Relaxed structures: Pm-3m Ca3BiN(110) on Pbcm TlF(100)

3 cells of Ca3BiN(110) on 4 of TlF(100), with [001] along [001]; the film is strained by +3.5% and +3.4% in the plane and −1.2% along its normal. The learned potential PET-MAD placed the film on the substrate, for up to three pairs of terminations. DFT then relaxed up to 6 Å on each side of the interface, with the rest of the substrate held and the rest of the film rigid, and the same atoms of each slab alone.

The interface (21 Bi, 63 Ca, 48 F, 21 N and 48 Tl atoms), relaxed in r2SCAN+rVV10:
201
Lattice="5.0438 0 0 0 21.4221 0 0 0 56" pbc="T T F"
Tl 3.783 0.067 7.609
Tl 1.263 2.627 7.615
Tl 3.783 5.422 7.609
Tl 1.263 7.982 7.615
Tl 3.783 10.778 7.609
Tl 1.263 13.338 7.615
Tl 3.783 16.133 7.609
Tl 1.263 18.693 7.615
F 3.786 3.015 8.373
F 1.266 5.038 8.372
F 3.786 8.371 8.373
F 1.266 10.394 8.372
F 3.786 13.726 8.373
F 1.266 15.749 8.372
F 3.786 19.082 8.373
F 1.266 21.105 8.372
F 3.782 0.336 10.034
F 1.258 2.349 10.037
F 3.782 5.692 10.034
F 1.258 7.705 10.037
F 3.782 11.048 10.034
F 1.258 13.06 10.037
F 3.782 16.403 10.034
F 1.258 18.416 10.037
Tl 3.78 2.744 10.79
Tl 1.259 5.292 10.791
Tl 3.78 8.099 10.79
Tl 1.259 10.648 10.791
Tl 3.78 13.454 10.79
Tl 1.259 16.003 10.791
Tl 3.78 18.81 10.79
Tl 1.259 21.359 10.791
Tl 3.783 0.07 13.708
Tl 1.261 2.608 13.708
Tl 3.783 5.425 13.708
Tl 1.261 7.964 13.708
Tl 3.783 10.781 13.708
Tl 1.261 13.319 13.708
Tl 3.783 16.136 13.708
Tl 1.261 18.675 13.708
F 3.783 3.015 14.459
F 1.261 5.018 14.459
F 3.783 8.37 14.459
F 1.261 10.374 14.459
F 3.783 13.726 14.459
F 1.261 15.73 14.459
F 3.783 19.081 14.459
F 1.261 21.085 14.459
F 3.783 0.337 16.129
F 1.261 2.341 16.129
F 3.783 5.693 16.129
F 1.261 7.696 16.129
F 3.783 11.048 16.129
F 1.261 13.052 16.129
F 3.783 16.404 16.129
F 1.261 18.407 16.129
Tl 3.783 2.748 16.88
Tl 1.261 5.286 16.88
Tl 3.783 8.103 16.88
Tl 1.261 10.641 16.88
Tl 3.783 13.459 16.88
Tl 1.261 15.997 16.88
Tl 3.783 18.814 16.88
Tl 1.261 21.352 16.88
Tl 1.37 2.596 19.663
Tl 1.352 7.92 19.743
Tl 3.66 16.269 19.668
Tl 3.859 5.401 19.838
Tl 3.791 10.835 19.789
Tl 1.212 13.369 19.803
Tl 3.731 0.023 19.953
Tl 1.153 18.819 20.026
F 1.192 15.846 20.25
F 3.93 2.938 20.422
F 3.9 8.403 20.375
F 1.28 10.331 20.527
F 3.689 14.011 20.611
F 1.193 21.325 20.61
F 1.396 4.811 20.67
F 3.616 19.041 20.809
F 3.951 5.742 22.211
F 1.325 7.719 22.155
F 3.775 11.034 22.208
F 1.088 12.958 22.177
F 3.861 0.548 22.344
F 1.063 18.358 22.424
Tl 0.742 15.881 22.691
Tl 4.21 3.023 22.805
Tl 4.023 8.079 22.788
Tl 1.204 10.686 22.9
Tl 3.584 13.366 23.202
F 3.257 16.468 23.24
Tl 1.034 21.172 23.163
F 1.683 2.368 23.306
Tl 1.537 5.428 23.378
Tl 3.487 19.019 23.4
Ca 2.527 1.849 25.29
Ca 2.739 16.057 25.348
Ca 2.568 8.996 25.385
Bi 0.073 7.386 26.615
Bi 0.192 14.496 26.637
Bi 0.054 0.248 26.657
N 2.583 3.589 26.744
Ca 0.05 3.814 26.716
Ca 0.1 10.984 26.748
N 2.677 17.856 26.724
Ca 0.149 18.108 26.72
N 2.642 10.718 26.773
Ca 2.592 5.625 28.131
Ca 2.639 19.924 28.135
Ca 2.645 12.782 28.156
Ca 2.603 2.018 28.494
Ca 2.629 9.166 28.538
Ca 2.648 16.31 28.511
Ca 0.1 0.112 30.053
N 2.62 0.138 30.066
Bi 0.091 3.756 30.073
Ca 0.099 7.239 30.054
N 2.62 7.282 30.066
Bi 0.107 10.892 30.084
Ca 0.117 14.396 30.056
N 2.643 14.423 30.064
Bi 0.119 18.028 30.071
Ca 2.627 1.914 31.754
Ca 2.627 5.484 31.754
Ca 2.627 9.054 31.754
Ca 2.627 12.625 31.754
Ca 2.627 16.195 31.754
Ca 2.627 19.765 31.754
Bi 0.105 0.128 33.458
Ca 0.105 3.699 33.458
N 2.627 3.699 33.458
Bi 0.105 7.269 33.458
Ca 0.105 10.84 33.458
N 2.627 10.84 33.458
Bi 0.105 14.41 33.458
Ca 0.105 17.98 33.458
N 2.627 17.98 33.458
Ca 2.627 1.914 35.161
Ca 2.627 5.484 35.161
Ca 2.627 9.054 35.161
Ca 2.627 12.625 35.161
Ca 2.627 16.195 35.161
Ca 2.627 19.765 35.161
Ca 0.105 0.128 36.864
N 2.627 0.128 36.864
Bi 0.105 3.699 36.864
Ca 0.105 7.269 36.864
N 2.627 7.269 36.864
Bi 0.105 10.84 36.864
Ca 0.105 14.41 36.864
N 2.627 14.41 36.864
Bi 0.105 17.98 36.864
Ca 2.627 1.914 38.568
Ca 2.627 5.484 38.568
Ca 2.627 9.054 38.568
Ca 2.627 12.625 38.568
Ca 2.627 16.195 38.568
Ca 2.627 19.765 38.568
Bi 0.105 0.128 40.271
Ca 0.105 3.699 40.271
N 2.627 3.699 40.271
Bi 0.105 7.269 40.271
Ca 0.105 10.84 40.271
N 2.627 10.84 40.271
Bi 0.105 14.41 40.271
Ca 0.105 17.98 40.271
N 2.627 17.98 40.271
Ca 2.627 1.914 41.974
Ca 2.627 5.484 41.974
Ca 2.627 9.054 41.974
Ca 2.627 12.625 41.974
Ca 2.627 16.195 41.974
Ca 2.627 19.765 41.974
N 2.625 0.126 43.645
Bi 0.102 3.767 43.633
N 2.625 7.267 43.645
Bi 0.102 10.908 43.633
N 2.625 14.408 43.645
Bi 0.102 18.049 43.633
Ca 0.107 0.1 43.663
Ca 0.107 7.24 43.663
Ca 0.107 14.381 43.663
Ca 2.629 2.008 45.195
Ca 2.629 9.149 45.195
Ca 2.629 16.289 45.195
Ca 2.631 5.627 45.581
Ca 2.631 12.768 45.581
Ca 2.631 19.909 45.581
N 2.622 3.548 46.991
Ca 0.108 3.822 46.987
N 2.622 10.688 46.991
Ca 0.108 10.963 46.987
N 2.622 17.829 46.991
Ca 0.108 18.104 46.987
Bi 0.106 0.262 47.073
Bi 0.106 7.403 47.073
Bi 0.106 14.543 47.073
Ca 2.626 1.827 48.367
Ca 2.626 8.967 48.367
Ca 2.626 16.108 48.367

The strained slab of Pm-3m Ca3BiN(110) alone (21 Bi, 63 Ca and 21 N atoms), relaxed in r2SCAN+rVV10:
105
Lattice="5.0438 0 0 0 21.4221 0 0 0 38.4" pbc="T T F"
Ca 2.621 1.823 7.702
Ca 2.621 8.965 7.702
Ca 2.619 16.104 7.702
Bi 0.099 0.297 8.981
Bi 0.099 7.438 8.981
Bi 0.098 14.578 8.981
N 2.623 3.561 9.068
Ca 0.097 3.83 9.079
N 2.621 10.702 9.068
Ca 0.099 10.972 9.079
N 2.617 17.841 9.068
Ca 0.101 18.112 9.079
Ca 2.621 5.655 10.47
Ca 2.621 12.796 10.471
Ca 2.621 19.937 10.471
Ca 2.621 2.035 10.862
Ca 2.621 9.176 10.862
Ca 2.621 16.317 10.862
Ca 0.1 0.124 12.395
N 2.62 0.151 12.392
Bi 0.099 3.781 12.409
Ca 0.1 7.264 12.395
N 2.62 7.292 12.392
Bi 0.099 10.922 12.409
Ca 0.099 14.405 12.395
N 2.62 14.433 12.392
Bi 0.098 18.063 12.409
Ca 2.621 1.928 14.091
Ca 2.621 5.499 14.091
Ca 2.621 9.069 14.091
Ca 2.621 12.639 14.091
Ca 2.621 16.21 14.091
Ca 2.621 19.78 14.091
Bi 0.099 0.143 15.794
Ca 0.099 3.713 15.794
N 2.621 3.713 15.794
Bi 0.099 7.284 15.794
Ca 0.099 10.854 15.794
N 2.621 10.854 15.794
Bi 0.099 14.425 15.794
Ca 0.099 17.995 15.794
N 2.621 17.995 15.794
Ca 2.621 1.928 17.497
Ca 2.621 5.499 17.497
Ca 2.621 9.069 17.497
Ca 2.621 12.639 17.497
Ca 2.621 16.21 17.497
Ca 2.621 19.78 17.497
Ca 0.099 0.143 19.2
N 2.621 0.143 19.2
Bi 0.099 3.713 19.2
Ca 0.099 7.284 19.2
N 2.621 7.284 19.2
Bi 0.099 10.854 19.2
Ca 0.099 14.425 19.2
N 2.621 14.425 19.2
Bi 0.099 17.995 19.2
Ca 2.621 1.928 20.904
Ca 2.621 5.499 20.904
Ca 2.621 9.069 20.904
Ca 2.621 12.639 20.904
Ca 2.621 16.21 20.904
Ca 2.621 19.78 20.904
Bi 0.099 0.143 22.607
Ca 0.099 3.713 22.607
N 2.621 3.713 22.607
Bi 0.099 7.284 22.607
Ca 0.099 10.854 22.607
N 2.621 10.854 22.607
Bi 0.099 14.425 22.607
Ca 0.099 17.995 22.607
N 2.621 17.995 22.607
Ca 2.621 1.928 24.31
Ca 2.621 5.499 24.31
Ca 2.621 9.069 24.31
Ca 2.621 12.639 24.31
Ca 2.621 16.21 24.31
Ca 2.621 19.78 24.31
Ca 0.101 0.114 25.999
N 2.619 0.141 25.981
Bi 0.095 3.782 25.97
Ca 0.101 7.255 25.999
N 2.619 7.282 25.981
Bi 0.095 10.923 25.97
Ca 0.101 14.396 25.999
N 2.619 14.422 25.981
Bi 0.095 18.064 25.97
Ca 2.622 2.022 27.531
Ca 2.622 9.163 27.531
Ca 2.622 16.304 27.531
Ca 2.625 5.642 27.917
Ca 2.625 12.783 27.917
Ca 2.625 19.923 27.917
N 2.616 3.562 29.327
Ca 0.101 3.837 29.323
N 2.616 10.703 29.327
Ca 0.101 10.978 29.323
N 2.616 17.844 29.327
Ca 0.101 18.118 29.323
Bi 0.099 0.277 29.41
Bi 0.099 7.417 29.41
Bi 0.099 14.558 29.41
Ca 2.619 1.841 30.703
Ca 2.619 8.982 30.703
Ca 2.619 16.123 30.703
